Relaxed surfaces of S3Se5ThBi24Pb3Te20 (Cm)

Miller indices refer to the conventional cell with roughly a = 15.3 Å, b = 8.8 Å, c = 28.3 Å, beta = 95.2°. A slab's termination, or an adsorbate's site, needn't be the most stable one. Unless it was free, the lattice is the bulk crystal's, which may come from another functional.

A (001) slab (24 Bi, 3 Pb, 3 S, 5 Se, 20 Te and 1 Th atoms), relaxed in RPBE with the first 40 atoms held:
56
Lattice="8.8433 0 0 4.4216 7.7446 0 0 0 41.0201" pbc="T T F"
Se 2.108 1.292 11.183
Se 6.735 1.292 11.183
Se 4.422 5.4 11.191
Se 8.843 5.232 11.31
Bi 8.843 2.674 12.999
Bi 6.626 6.525 12.964
Bi 11.061 6.525 12.964
Bi 4.422 2.656 13.081
Te 4.422 0.116 14.747
Te 8.843 0.089 14.767
Te 6.611 3.95 14.75
Te 11.075 3.95 14.75
Bi 2.21 1.387 17.412
Bi 6.634 1.387 17.412
Bi 4.422 5.257 17.413
Bi 8.843 5.262 17.438
Bi 4.422 2.684 19.108
Bi 8.843 2.682 19.113
Bi 6.624 6.564 19.11
Bi 11.063 6.564 19.11
Te 4.422 0.093 21.717
Te 8.843 0.098 21.743
Te 6.629 3.969 21.722
Te 11.057 3.969 21.722
Bi 2.213 1.385 23.42
Bi 6.631 1.385 23.42
Bi 4.422 5.25 23.421
Bi 8.843 5.265 23.432
Te 8.843 2.733 25.545
Te 6.668 6.55 25.542
Te 11.019 6.55 25.542
Te 4.422 2.703 25.584
Bi 4.422 0.123 27.467
Pb 8.843 0.12 27.461
Bi 6.631 3.987 27.473
Bi 11.055 3.987 27.473
Te 2.249 1.423 29.346
Te 6.595 1.423 29.346
Te 8.843 5.279 29.317
Te 4.422 5.258 29.356
Se 4.422 2.462 7.64
S 8.843 2.471 7.967
S 6.62 6.679 8.021
S 11.066 6.679 8.021
Bi 4.422 0.121 9.083
Pb 6.654 3.859 9.089
Pb 11.033 3.859 9.089
Th 8.843 0.084 9.217
Bi 4.422 2.718 31.529
Bi 8.843 2.728 31.556
Bi 6.63 6.599 31.566
Bi 11.056 6.599 31.566
Te 8.843 0.141 33.224
Te 4.422 0.165 33.24
Te 6.627 4 33.233
Te 11.06 4 33.233

A (001) slab with H added as an adsorbate (24 Bi, 1 H, 3 Pb, 3 S, 5 Se, 20 Te and 1 Th atoms), relaxed in RPBE with the first 45 atoms held:
57
Lattice="8.8433 0 0 4.4216 7.7446 0 0 0 41.0201" pbc="T T F"
Te 8.843 0.141 6.546
Te 4.422 0.165 6.53
Te 6.627 4 6.537
Te 11.06 4 6.537
Bi 4.422 2.718 8.241
Bi 8.843 2.728 8.214
Bi 6.63 6.599 8.204
Bi 11.056 6.599 8.204
Te 2.249 1.423 10.424
Te 6.595 1.423 10.424
Te 4.422 5.258 10.414
Te 8.843 5.279 10.453
Bi 4.422 0.123 12.303
Pb 8.843 0.12 12.309
Bi 6.631 3.987 12.297
Bi 11.055 3.987 12.297
Te 4.422 2.703 14.186
Te 8.843 2.733 14.225
Te 6.668 6.55 14.229
Te 11.019 6.55 14.229
Bi 2.213 1.385 16.35
Bi 6.631 1.385 16.35
Bi 4.422 5.25 16.35
Bi 8.843 5.265 16.338
Te 8.843 0.098 18.027
Te 6.629 3.969 18.048
Te 11.057 3.969 18.048
Te 4.422 0.093 18.053
Bi 4.422 2.684 20.663
Bi 8.843 2.682 20.657
Bi 6.624 6.564 20.66
Bi 11.063 6.564 20.66
Bi 8.843 5.262 22.332
Bi 2.21 1.387 22.358
Bi 6.634 1.387 22.358
Bi 4.422 5.257 22.357
Te 4.422 0.116 25.023
Te 8.843 0.089 25.003
Te 6.611 3.95 25.02
Te 11.075 3.95 25.02
Bi 4.422 2.656 26.689
Bi 8.843 2.674 26.771
Bi 6.626 6.525 26.806
Bi 11.061 6.525 26.806
Se 8.843 5.232 28.46
Se 2.159 1.313 28.731
Se 6.766 1.286 28.665
Se 4.389 5.434 28.665
Th 0.059 0.102 30.497
Bi 4.175 0.131 30.628
Pb 6.625 3.773 30.602
Pb 2.111 3.672 30.7
S 6.564 6.669 31.837
S 8.781 2.395 31.902
S 11.046 6.643 31.876
Se 4.358 2.425 32.129
H 11.11 7.136 33.137

A (001) slab with H added as an adsorbate (24 Bi, 1 H, 3 Pb, 3 S, 5 Se, 20 Te and 1 Th atoms), relaxed in RPBE with the first 45 atoms held:
57
Lattice="8.8433 0 0 4.4216 7.7446 0 0 0 41.0201" pbc="T T F"
Te 8.843 0.141 6.546
Te 4.422 0.165 6.53
Te 6.627 4 6.537
Te 11.06 4 6.537
Bi 4.422 2.718 8.241
Bi 8.843 2.728 8.214
Bi 6.63 6.599 8.204
Bi 11.056 6.599 8.204
Te 2.249 1.423 10.424
Te 6.595 1.423 10.424
Te 4.422 5.258 10.414
Te 8.843 5.279 10.453
Bi 4.422 0.123 12.303
Pb 8.843 0.12 12.309
Bi 6.631 3.987 12.297
Bi 11.055 3.987 12.297
Te 4.422 2.703 14.186
Te 8.843 2.733 14.225
Te 6.668 6.55 14.229
Te 11.019 6.55 14.229
Bi 2.213 1.385 16.35
Bi 6.631 1.385 16.35
Bi 4.422 5.25 16.35
Bi 8.843 5.265 16.338
Te 8.843 0.098 18.027
Te 6.629 3.969 18.048
Te 11.057 3.969 18.048
Te 4.422 0.093 18.053
Bi 4.422 2.684 20.663
Bi 8.843 2.682 20.657
Bi 6.624 6.564 20.66
Bi 11.063 6.564 20.66
Bi 8.843 5.262 22.332
Bi 2.21 1.387 22.358
Bi 6.634 1.387 22.358
Bi 4.422 5.257 22.357
Te 4.422 0.116 25.023
Te 8.843 0.089 25.003
Te 6.611 3.95 25.02
Te 11.075 3.95 25.02
Bi 4.422 2.656 26.689
Bi 8.843 2.674 26.771
Bi 6.626 6.525 26.806
Bi 11.061 6.525 26.806
Se 8.843 5.232 28.46
Se 6.735 1.287 28.622
Se 4.416 5.418 28.622
Se 2.111 1.278 28.655
Pb 10.759 4.072 30.419
Th 8.836 0.099 30.504
Bi 4.38 0.008 30.587
Pb 6.649 3.889 30.575
S 11.009 6.647 31.721
S 6.612 6.651 31.744
S 8.809 2.524 31.756
Se 4.553 2.312 32.322
H 5.682 1.689 33.052

A (001) slab with H added as an adsorbate (24 Bi, 1 H, 3 Pb, 3 S, 5 Se, 20 Te and 1 Th atoms), relaxed in RPBE with the first 45 atoms held:
57
Lattice="8.8433 0 0 4.4216 7.7446 0 0 0 41.0201" pbc="T T F"
Te 8.843 0.141 6.546
Te 4.422 0.165 6.53
Te 6.627 4 6.537
Te 11.06 4 6.537
Bi 4.422 2.718 8.241
Bi 8.843 2.728 8.214
Bi 6.63 6.599 8.204
Bi 11.056 6.599 8.204
Te 2.249 1.423 10.424
Te 6.595 1.423 10.424
Te 4.422 5.258 10.414
Te 8.843 5.279 10.453
Bi 4.422 0.123 12.303
Pb 8.843 0.12 12.309
Bi 6.631 3.987 12.297
Bi 11.055 3.987 12.297
Te 4.422 2.703 14.186
Te 8.843 2.733 14.225
Te 6.668 6.55 14.229
Te 11.019 6.55 14.229
Bi 2.213 1.385 16.35
Bi 6.631 1.385 16.35
Bi 4.422 5.25 16.35
Bi 8.843 5.265 16.338
Te 8.843 0.098 18.027
Te 6.629 3.969 18.048
Te 11.057 3.969 18.048
Te 4.422 0.093 18.053
Bi 4.422 2.684 20.663
Bi 8.843 2.682 20.657
Bi 6.624 6.564 20.66
Bi 11.063 6.564 20.66
Bi 8.843 5.262 22.332
Bi 2.21 1.387 22.358
Bi 6.634 1.387 22.358
Bi 4.422 5.257 22.357
Te 4.422 0.116 25.023
Te 8.843 0.089 25.003
Te 6.611 3.95 25.02
Te 11.075 3.95 25.02
Bi 4.422 2.656 26.689
Bi 8.843 2.674 26.771
Bi 6.626 6.525 26.806
Bi 11.061 6.525 26.806
Se 8.843 5.232 28.46
Se 2.098 1.274 28.644
Se 6.745 1.274 28.644
Se 4.422 5.417 28.628
Th 8.843 0.081 30.516
Pb 6.822 3.966 30.534
Pb 10.864 3.966 30.534
Bi 8.843 7.679 30.52
S 6.659 6.644 31.746
S 11.028 6.644 31.746
S 8.843 2.496 31.801
Se 4.422 2.461 31.983
H 4.422 1.956 33.377

A (001) slab with OH added as an adsorbate (24 Bi, 1 H, 1 O, 3 Pb, 3 S, 5 Se, 20 Te and 1 Th atoms), relaxed in RPBE with the first 48 atoms held:
58
Lattice="8.8433 0 0 4.4216 7.7446 0 0 0 41.0201" pbc="T T F"
Se 4.422 2.462 6.39
S 8.843 2.471 6.717
S 6.62 6.679 6.771
S 11.066 6.679 6.771
Bi 4.422 0.121 7.833
Pb 6.654 3.859 7.839
Pb 11.033 3.859 7.839
Th 8.843 0.084 7.967
Se 2.108 1.292 9.933
Se 6.735 1.292 9.933
Se 4.422 5.4 9.941
Se 8.843 5.232 10.06
Bi 8.843 2.674 11.749
Bi 6.626 6.525 11.714
Bi 11.061 6.525 11.714
Bi 4.422 2.656 11.831
Te 4.422 0.116 13.497
Te 8.843 0.089 13.517
Te 6.611 3.95 13.5
Te 11.075 3.95 13.5
Bi 2.21 1.387 16.162
Bi 6.634 1.387 16.162
Bi 4.422 5.257 16.163
Bi 8.843 5.262 16.188
Bi 4.422 2.684 17.858
Bi 8.843 2.682 17.863
Bi 6.624 6.564 17.86
Bi 11.063 6.564 17.86
Te 4.422 0.093 20.467
Te 8.843 0.098 20.493
Te 6.629 3.969 20.472
Te 11.057 3.969 20.472
Bi 2.213 1.385 22.17
Bi 6.631 1.385 22.17
Bi 4.422 5.25 22.171
Bi 8.843 5.265 22.182
Te 4.422 2.703 24.334
Te 8.843 2.733 24.295
Te 6.668 6.55 24.292
Te 11.019 6.55 24.292
Bi 4.422 0.123 26.217
Pb 8.843 0.12 26.211
Bi 6.631 3.987 26.223
Bi 11.055 3.987 26.223
Te 2.249 1.423 28.096
Te 6.595 1.423 28.096
Te 4.422 5.258 28.106
Te 8.843 5.279 28.067
Bi 4.433 2.717 30.239
Bi 8.861 2.706 30.339
Bi 6.646 6.622 30.351
Bi 11.111 6.584 31.542
Te 6.619 3.999 31.983
Te 4.144 0.341 32.168
Te 0.376 0.362 32.207
Te 2.222 3.616 32.18
O 11.287 6.669 33.694
H 10.546 6.183 34.098

A (001) slab with OH added as an adsorbate (24 Bi, 1 H, 1 O, 3 Pb, 3 S, 5 Se, 20 Te and 1 Th atoms), relaxed in RPBE with the first 48 atoms held:
58
Lattice="8.8433 0 0 4.4216 7.7446 0 0 0 41.0201" pbc="T T F"
Se 4.422 2.462 6.39
S 8.843 2.471 6.717
S 6.62 6.679 6.771
S 11.066 6.679 6.771
Bi 4.422 0.121 7.833
Pb 6.654 3.859 7.839
Pb 11.033 3.859 7.839
Th 8.843 0.084 7.967
Se 2.108 1.292 9.933
Se 6.735 1.292 9.933
Se 4.422 5.4 9.941
Se 8.843 5.232 10.06
Bi 8.843 2.674 11.749
Bi 6.626 6.525 11.714
Bi 11.061 6.525 11.714
Bi 4.422 2.656 11.831
Te 4.422 0.116 13.497
Te 8.843 0.089 13.517
Te 6.611 3.95 13.5
Te 11.075 3.95 13.5
Bi 2.21 1.387 16.162
Bi 6.634 1.387 16.162
Bi 4.422 5.257 16.163
Bi 8.843 5.262 16.188
Bi 4.422 2.684 17.858
Bi 8.843 2.682 17.863
Bi 6.624 6.564 17.86
Bi 11.063 6.564 17.86
Te 4.422 0.093 20.467
Te 8.843 0.098 20.493
Te 6.629 3.969 20.472
Te 11.057 3.969 20.472
Bi 2.213 1.385 22.17
Bi 6.631 1.385 22.17
Bi 4.422 5.25 22.171
Bi 8.843 5.265 22.182
Te 4.422 2.703 24.334
Te 8.843 2.733 24.295
Te 6.668 6.55 24.292
Te 11.019 6.55 24.292
Bi 4.422 0.123 26.217
Pb 8.843 0.12 26.211
Bi 6.631 3.987 26.223
Bi 11.055 3.987 26.223
Te 2.249 1.423 28.096
Te 6.595 1.423 28.096
Te 4.422 5.258 28.106
Te 8.843 5.279 28.067
Bi 8.855 2.789 30.251
Bi 4.423 2.446 30.441
O 8.883 0.817 31.327
Bi 6.089 6.348 31.629
Bi 11.637 6.394 31.587
Te 4.43 0.02 32.208
H 8.862 1.023 32.285
Te 2.156 3.537 32.256
Te 6.692 3.475 32.274
Te 4.409 6.549 34.016

A (001) slab (24 Bi, 3 Pb, 3 S, 5 Se, 20 Te and 1 Th atoms), relaxed in RPBE with the first 45 atoms held:
56
Lattice="8.8433 0 0 4.4216 7.7446 0 0 0 41.0201" pbc="T T F"
Te 8.843 0.141 6.546
Te 4.422 0.165 6.53
Te 6.627 4 6.537
Te 11.06 4 6.537
Bi 4.422 2.718 8.241
Bi 8.843 2.728 8.214
Bi 6.63 6.599 8.204
Bi 11.056 6.599 8.204
Te 2.249 1.423 10.424
Te 6.595 1.423 10.424
Te 4.422 5.258 10.414
Te 8.843 5.279 10.453
Bi 4.422 0.123 12.303
Pb 8.843 0.12 12.309
Bi 6.631 3.987 12.297
Bi 11.055 3.987 12.297
Te 4.422 2.703 14.186
Te 8.843 2.733 14.225
Te 6.668 6.55 14.229
Te 11.019 6.55 14.229
Bi 2.213 1.385 16.35
Bi 6.631 1.385 16.35
Bi 4.422 5.25 16.35
Bi 8.843 5.265 16.338
Te 8.843 0.098 18.027
Te 6.629 3.969 18.048
Te 11.057 3.969 18.048
Te 4.422 0.093 18.053
Bi 4.422 2.684 20.663
Bi 8.843 2.682 20.657
Bi 6.624 6.564 20.66
Bi 11.063 6.564 20.66
Bi 8.843 5.262 22.332
Bi 2.21 1.387 22.358
Bi 6.634 1.387 22.358
Bi 4.422 5.257 22.357
Te 4.422 0.116 25.023
Te 8.843 0.089 25.003
Te 6.611 3.95 25.02
Te 11.075 3.95 25.02
Bi 4.422 2.656 26.689
Bi 8.843 2.674 26.771
Bi 6.626 6.525 26.806
Bi 11.061 6.525 26.806
Se 8.843 5.232 28.46
Se 2.076 1.291 28.578
Se 6.767 1.291 28.578
Se 4.422 5.418 28.557
Th 8.843 0.075 30.552
Bi 4.422 0.104 30.679
Pb 6.656 3.838 30.667
Pb 11.031 3.838 30.667
S 6.627 6.671 31.743
S 11.059 6.671 31.743
S 8.843 2.464 31.805
Se 4.422 2.455 32.119
